Relaxed point defects in PrLaAl4 (F-43m)

Each is one defect in a periodic cell, named by the atoms that it adds and removes. Nearby atoms may have rearranged, and its site needn't be the most stable one. Unless it was free, the lattice is the bulk crystal's, which may come from another functional.

One interstitial H atom (Al8HLa2Pr2), relaxed in r2SCAN with the lattice free:
13
Lattice="-4.0594 -0.0175 4.0516 4.0849 -0.0027 4.077 0.0149 8.1223 -0.0202" pbc="T T T"
Pr 0.055 8.097 0.02
Al -0.938 3.052 1.015
La -1.961 6.046 2.022
Al -0.957 0.992 3.04
Al -2.985 3.039 3.05
Al 1.052 7.093 3.085
Pr 0.061 4.04 4.069
Al 1.153 1.065 5.046
Al -1.018 7.009 5.034
Al -3.017 5.029 5.069
H -0.265 0.307 5.937
La -1.942 1.991 6.074
Al -0.948 5.049 7.114
